Relaxed structures from a DFT study of interstitial O in amorphous In-Zn oxide (In:Zn = 2:1)

They can include metastable forms and reference structures, such as a clean host or a free molecule. Learned potentials proposed many of the starting structures, and made any amorphous part.

A periodic cell (In48O97Zn24, charge -2), relaxed in r2SCAN:
169
Lattice="13.0111 0 0 0 13.0111 0 0 0 13.0111" pbc="T T T"
O 4.96 6.215 0.074
In 12.089 8.146 0.114
O 8.199 6.519 0.181
O 5.581 8.947 0.269
In 1.905 9.636 0.293
O 7.884 2.765 0.38
Zn 1.619 6.359 0.368
O 4.14 3.553 0.495
In 11.914 4.064 0.648
O 11.044 2.002 0.793
In 2.041 12.764 0.859
In 2.076 3.036 0.956
O 12.713 6.053 0.984
O 6.722 11.38 0.966
Zn 5.97 2.947 1.116
O 2.719 7.918 1.148
O 10.682 11.182 1.246
In 6.459 7.159 1.302
Zn 5.028 10.465 1.348
O 0.052 12.62 1.335
Zn 6.659 0.204 1.4
O 3.139 11.104 1.436
O 9.947 4.544 1.461
In 9.225 9.586 1.492
O 10.719 8.135 1.641
O 0.311 9.402 1.604
O 6.394 4.827 1.814
O 2.212 5.054 1.834
In 9.546 6.492 1.948
In 9.275 2.498 1.955
In 4.257 5.281 2.064
O 2.44 1.349 2.163
O 0.228 3.258 2.224
O 8.328 0.649 2.469
In 12.36 1.347 2.518
O 8.037 7.906 2.548
Zn 9.611 12.284 2.506
O 5.866 1.556 2.679
In 12.389 10.958 2.699
Zn 0.465 5.285 2.815
O 5.022 7.092 2.821
Zn 1.544 8.259 2.754
O 5.122 10.288 3.241
O 8.955 10.595 3.288
In 3.969 1.794 3.471
Zn 3.103 11.17 3.475
O 11.28 12.615 3.464
O 10.668 2.257 3.615
O 8.221 3.406 3.715
Zn 6.581 4.565 3.696
O 4.578 3.915 3.812
O 0.801 6.94 3.923
In 7.049 10.507 3.917
O 1.069 11.7 3.902
O 9.909 6.201 4.025
O 2.546 9.332 4.017
In 7.345 1.481 4.34
In 4.576 8.514 4.269
O 12.123 9.363 4.291
O 12.235 4.829 4.421
O 3.737 12.854 4.438
In 10.21 4.106 4.503
Zn 8.234 7.357 4.589
O 12.95 1.432 4.704
In 11.764 7.132 4.734
O 2.539 2.315 4.929
O 6.809 12.308 4.951
O 6.975 5.846 5.126
O 6.966 8.751 5.106
In 10.862 0.669 5.17
In 0.649 3.404 5.209
In 1.691 0.353 5.307
In 0.959 10.139 5.359
O 4.011 7.065 5.611
Zn 10.705 9.871 5.598
O 8.886 1.147 5.766
O 6.286 2.703 5.82
In 1.964 6.816 5.806
In 3.962 3.742 5.884
O 2.102 4.78 5.913
O 9.992 8.042 5.938
O 4.751 10.027 5.908
In 4.828 12.11 6.068
O 10.05 11.573 6.169
O 2.248 11.536 6.366
O 9.571 3.85 6.48
In 7.532 4.345 6.47
O 12.841 6.965 6.58
Zn 5.588 6.61 6.655
O 1.796 8.712 6.735
In 8.157 12.369 6.73
Zn 6.393 9.311 6.864
O 12.354 10.217 6.864
O 12.807 3.593 7.123
O 11.307 0.776 7.208
O 6.18 0.119 7.349
O 5.091 4.844 7.344
O 1.417 0.985 7.366
O 3.964 2.288 7.458
In 3.514 9.522 7.564
In 9.502 7.092 7.729
Zn 0.042 8.607 7.703
O 7.627 6.16 7.771
O 7.34 10.663 7.808
In 9.553 2.184 7.871
In 11.368 11.759 7.927
In 5.914 2.062 7.959
In 12.982 5.425 7.999
O 5.165 8.214 7.983
O 4.282 11.482 8.152
In 12.718 1.868 8.273
In 2.104 12.213 8.339
O 7.577 3.266 8.417
O 8.725 0.383 8.498
O 10.931 5.841 8.46
O 2.079 6.239 8.532
Zn 3.765 5.226 8.746
Zn 2.752 2.099 8.878
O 0.091 12.125 9.132
O 2.218 10.198 9.224
In 6.028 12.02 9.201
Zn 8.358 9.976 9.316
O 10.986 2.454 9.426
O 9.427 8.366 9.384
In 7.055 5.042 9.507
O 10.278 10.968 9.514
O 12.878 8.601 9.583
O 0.984 2.383 9.81
O 2.797 0.376 9.938
Zn 5.303 7.883 9.911
O 5.822 1.092 9.985
O 5.218 5.925 10.009
O 3.429 3.713 10.092
O 0.028 5.516 10.155
Zn 9.244 12.522 10.164
In 1.611 7.297 10.326
Zn 11.012 9.131 10.34
In 0.422 10.53 10.438
In 10.934 5.588 10.499
O 7.599 11.464 10.474
O 8.713 5.679 10.637
O 6.893 8.713 10.579
Zn 3.449 10.394 10.716
In 1.444 4.128 10.837
O 3.561 8.403 10.851
Zn 1.072 0.819 11.057
O 4.945 11.466 11.168
O 6.654 3.864 11.291
In 4.274 0.511 11.444
O 9.094 0.957 11.412
In 8.598 7.708 11.401
In 7.216 1.787 11.48
In 10.946 1.914 11.52
O 12.288 0.326 11.6
O 10.783 7.411 11.591
In 4.548 4.704 11.697
O 2.485 5.758 11.709
O 10.595 4.037 11.876
O 11.957 10.121 11.882
O 1.883 11.156 11.912
O 0.932 8.08 12.145
In 6.756 10.351 12.068
O 2.499 1.162 12.441
O 0.579 3.359 12.531
In 8.482 4.562 12.53
Zn 4.077 7.829 12.637
O 8.624 9.458 12.569
O 5.763 1.093 12.84
Zn 11.768 11.914 12.806

A periodic cell (In48O97Zn24, charge -2), relaxed in HSE06:
169
Lattice="13.0111 0 0 0 13.0111 0 0 0 13.0111" pbc="T T T"
O 4.96 6.215 0.08
In 12.086 8.149 0.096
O 8.192 6.51 0.178
O 5.583 8.949 0.274
In 1.877 9.648 0.303
O 7.886 2.786 0.38
Zn 1.617 6.36 0.385
O 4.128 3.577 0.492
In 11.923 4.052 0.633
O 11.034 2.014 0.793
O 6.66 11.428 0.882
In 2.047 12.8 0.911
In 2.086 3.072 0.983
O 12.708 6.035 0.985
Zn 5.959 2.958 1.114
O 2.694 7.945 1.154
In 6.458 7.155 1.297
Zn 5.023 10.482 1.338
O 10.697 11.179 1.253
Zn 6.661 0.232 1.381
O 9.953 4.553 1.436
O 3.116 11.123 1.438
O 0.063 12.649 1.359
In 9.243 9.58 1.471
O 10.71 8.122 1.602
O 0.284 9.428 1.598
O 6.367 4.826 1.842
In 9.275 2.515 1.948
O 2.221 5.067 1.867
In 9.554 6.485 1.943
In 4.261 5.289 2.076
O 2.485 1.394 2.16
O 0.22 3.256 2.214
O 8.33 0.67 2.452
In 12.339 1.365 2.522
O 8.044 7.869 2.539
Zn 9.603 12.288 2.497
O 5.865 1.561 2.701
In 12.387 10.982 2.713
Zn 0.442 5.282 2.818
O 5.021 7.103 2.81
Zn 1.485 8.281 2.756
O 5.132 10.282 3.229
O 8.886 10.607 3.21
In 3.979 1.797 3.503
Zn 3.084 11.189 3.478
O 11.267 12.629 3.465
O 10.665 2.266 3.614
O 8.235 3.409 3.706
Zn 6.566 4.528 3.719
O 4.563 3.906 3.837
O 0.76 6.948 3.926
O 1.058 11.718 3.917
O 9.922 6.195 4.022
O 2.518 9.352 3.998
In 7.036 10.486 3.95
In 4.519 8.531 4.223
In 7.369 1.486 4.332
O 12.134 9.384 4.3
O 12.232 4.808 4.446
In 10.208 4.101 4.508
O 3.738 12.858 4.461
Zn 8.199 7.321 4.554
O 12.952 1.442 4.709
In 11.758 7.115 4.778
O 2.536 2.306 4.95
O 6.819 12.29 4.958
O 6.965 5.829 5.143
O 7.015 8.755 5.129
In 10.874 0.674 5.17
In 0.644 3.4 5.241
In 1.686 0.359 5.327
In 0.949 10.152 5.363
O 3.974 7.085 5.555
Zn 10.738 9.851 5.649
O 8.9 1.115 5.737
O 6.328 2.7 5.821
In 1.943 6.816 5.776
In 3.936 3.75 5.894
O 2.096 4.789 5.886
O 4.752 10.026 5.877
O 10.062 8.01 5.984
In 4.854 12.103 6.058
O 10.056 11.554 6.192
O 2.218 11.542 6.371
O 9.562 3.817 6.473
In 7.535 4.348 6.494
Zn 5.537 6.609 6.595
O 12.867 6.947 6.598
O 1.809 8.71 6.704
In 8.168 12.362 6.723
Zn 6.384 9.313 6.864
O 12.372 10.218 6.887
O 11.328 0.77 7.2
O 12.847 3.602 7.161
O 6.185 0.116 7.342
O 5.064 4.869 7.314
O 1.417 0.981 7.381
O 3.983 2.331 7.479
In 3.513 9.533 7.532
Zn 0.082 8.606 7.709
O 7.681 6.125 7.793
In 9.526 7.078 7.756
O 7.337 10.669 7.799
In 5.925 2.049 7.944
In 9.56 2.177 7.867
In 11.38 11.762 7.933
In 13.001 5.431 8.032
O 5.145 8.21 7.957
O 4.29 11.482 8.114
In 12.724 1.872 8.281
In 2.104 12.209 8.341
O 7.563 3.264 8.423
O 8.727 0.392 8.468
O 10.952 5.837 8.486
O 2.071 6.223 8.573
Zn 3.774 5.215 8.757
Zn 2.76 2.091 8.889
O 0.1 12.101 9.14
O 2.235 10.193 9.19
In 6.019 12.018 9.186
Zn 8.368 9.985 9.302
O 10.982 2.416 9.416
O 9.427 8.367 9.388
In 7.079 5.038 9.521
O 10.274 10.983 9.502
O 12.9 8.59 9.589
O 0.985 2.383 9.82
O 2.81 0.369 9.925
Zn 5.302 7.869 9.89
O 5.827 1.081 9.978
O 5.241 5.909 10.006
O 3.427 3.723 10.115
Zn 9.208 12.533 10.145
O 0.029 5.499 10.18
Zn 11.015 9.139 10.333
In 1.623 7.28 10.356
In 0.442 10.505 10.423
In 10.946 5.598 10.517
O 7.583 11.451 10.455
O 6.89 8.693 10.585
O 8.727 5.678 10.651
Zn 3.444 10.369 10.709
In 1.452 4.123 10.846
O 3.562 8.383 10.855
Zn 1.078 0.821 11.068
O 4.942 11.459 11.128
O 6.664 3.873 11.294
In 4.281 0.486 11.435
O 9.068 0.982 11.388
In 8.593 7.706 11.405
In 7.197 1.808 11.474
In 10.924 1.905 11.512
O 12.28 0.345 11.613
O 10.779 7.416 11.589
In 4.549 4.717 11.701
O 2.481 5.753 11.726
O 10.612 4.026 11.863
O 11.971 10.121 11.867
O 1.888 11.1 11.883
In 6.747 10.342 12.05
O 0.924 8.07 12.158
O 2.517 1.103 12.44
O 0.617 3.366 12.549
In 8.5 4.564 12.528
O 8.607 9.451 12.572
Zn 4.073 7.833 12.659
O 5.75 1.13 12.822
Zn 11.785 11.908 12.805

A periodic cell (In48O96Zn24), relaxed in r2SCAN:
168
Lattice="13.0111 0 0 0 13.0111 0 0 0 13.0111" pbc="T T T"
O 4.952 6.222 0.094
In 12.11 8.107 0.142
O 8.195 6.512 0.211
O 5.558 8.964 0.306
In 1.916 9.636 0.253
O 7.869 2.751 0.418
Zn 1.636 6.366 0.369
O 4.146 3.554 0.528
In 11.895 4.058 0.655
O 11.029 1.988 0.809
In 2.045 12.819 0.853
In 2.052 3.11 0.971
O 12.724 6.042 0.955
Zn 5.984 2.984 1.147
O 2.728 7.93 1.137
O 6.738 11.344 1.07
O 10.689 11.175 1.246
In 6.449 7.169 1.331
O 0.061 12.612 1.317
Zn 6.642 0.202 1.397
Zn 5.018 10.461 1.415
O 3.131 11.122 1.372
O 9.922 4.534 1.452
O 0.327 9.422 1.575
In 9.278 9.557 1.553
O 10.752 8.084 1.698
O 6.401 4.878 1.834
O 2.209 5.085 1.861
In 9.263 2.494 1.985
In 9.509 6.476 1.974
O 2.415 1.412 2.115
In 4.255 5.309 2.074
O 0.202 3.286 2.249
O 8.314 0.63 2.498
In 12.334 1.354 2.508
Zn 9.622 12.29 2.495
O 8.02 7.935 2.578
O 5.874 1.58 2.666
Zn 1.56 8.293 2.73
In 12.381 10.962 2.687
Zn 0.422 5.317 2.791
O 5.008 7.111 2.893
O 5.102 10.362 3.341
In 3.964 1.858 3.404
O 9.015 10.598 3.35
Zn 3.014 11.196 3.375
O 11.281 12.631 3.465
O 10.635 2.269 3.645
O 8.185 3.409 3.75
Zn 6.59 4.609 3.707
O 4.599 3.945 3.821
O 0.756 6.979 3.861
In 7.082 10.524 3.863
O 1.044 11.723 3.907
O 9.844 6.195 4.048
O 2.57 9.359 4.007
O 3.695 12.895 4.223
In 7.336 1.478 4.337
In 4.609 8.554 4.327
O 12.122 9.377 4.27
O 12.182 4.869 4.402
In 10.168 4.111 4.557
Zn 8.212 7.383 4.625
O 12.918 1.46 4.688
In 11.71 7.152 4.689
O 2.525 2.341 4.881
O 6.772 12.284 5.035
In 0.618 3.44 5.13
O 6.911 8.792 5.111
In 1.679 0.414 5.247
In 10.847 0.681 5.178
O 6.949 5.858 5.172
In 1 10.189 5.346
Zn 10.698 9.878 5.537
In 1.879 6.831 5.698
O 8.848 1.089 5.796
O 2.09 4.824 5.78
In 4.699 12.049 5.82
O 6.246 2.555 5.864
In 3.919 3.754 5.863
O 3.941 7.308 5.858
O 9.953 8.062 5.94
O 4.746 10.032 6.149
O 10.063 11.549 6.177
O 2.467 11.66 6.279
O 9.49 3.789 6.507
In 7.442 4.286 6.499
O 12.783 6.956 6.538
Zn 5.658 6.606 6.663
O 1.688 8.709 6.663
In 8.172 12.27 6.684
O 12.411 10.261 6.819
Zn 6.458 9.345 6.917
O 12.848 3.626 7.08
O 11.197 0.753 7.256
O 1.263 0.926 7.308
O 5.091 4.851 7.268
O 3.877 2.391 7.469
In 3.538 8.969 7.496
Zn 12.978 8.592 7.645
O 5.489 12.853 7.553
In 9.511 7.063 7.732
O 7.669 6.086 7.807
In 5.805 1.911 7.925
In 9.404 2.115 7.901
O 7.376 10.682 7.903
In 11.429 11.738 7.913
In 13.006 5.447 7.975
O 5.377 8.115 8.044
In 12.634 1.93 8.226
In 2.047 12.193 8.236
O 7.467 3.184 8.416
O 8.33 0.333 8.506
O 10.966 5.845 8.465
O 2.149 6.283 8.487
Zn 3.796 5.16 8.731
Zn 2.7 2.08 8.871
O 2.659 10.264 8.94
O 0.16 11.995 9.151
In 6.352 12.128 9.308
O 10.894 2.423 9.398
O 9.501 8.353 9.397
Zn 8.437 9.951 9.389
In 7.09 4.979 9.538
O 12.99 8.596 9.537
O 10.303 11.017 9.48
O 2.853 0.303 9.797
O 0.936 2.317 9.788
O 5.847 1.126 10.002
O 5.234 5.855 10.008
Zn 5.404 7.8 9.981
O 3.411 3.682 10.1
O 0.072 5.477 10.125
Zn 9.322 12.546 10.164
In 1.645 7.204 10.339
Zn 11.068 9.092 10.362
In 0.509 10.432 10.442
In 10.96 5.557 10.494
O 6.951 8.693 10.638
Zn 3.594 10.306 10.631
O 7.777 11.411 10.627
O 8.744 5.653 10.664
In 1.439 4.052 10.846
O 3.6 8.337 10.813
Zn 1.06 0.715 10.973
O 5.072 11.447 10.994
O 9.095 1.008 11.339
O 6.667 3.871 11.348
In 4.282 0.449 11.373
In 8.65 7.678 11.44
In 7.208 1.802 11.523
In 10.965 1.91 11.52
O 12.263 0.288 11.558
O 10.833 7.382 11.597
In 4.546 4.688 11.713
O 2.481 5.695 11.732
O 2.023 11.035 11.756
O 10.625 4.016 11.876
O 11.992 10.092 11.863
O 0.946 8.066 12.119
In 6.815 10.314 12.146
O 2.499 1.069 12.325
O 0.559 3.314 12.542
In 8.498 4.553 12.56
Zn 4.082 7.833 12.632
O 8.662 9.403 12.643
O 5.751 1.012 12.818
Zn 11.764 11.885 12.781
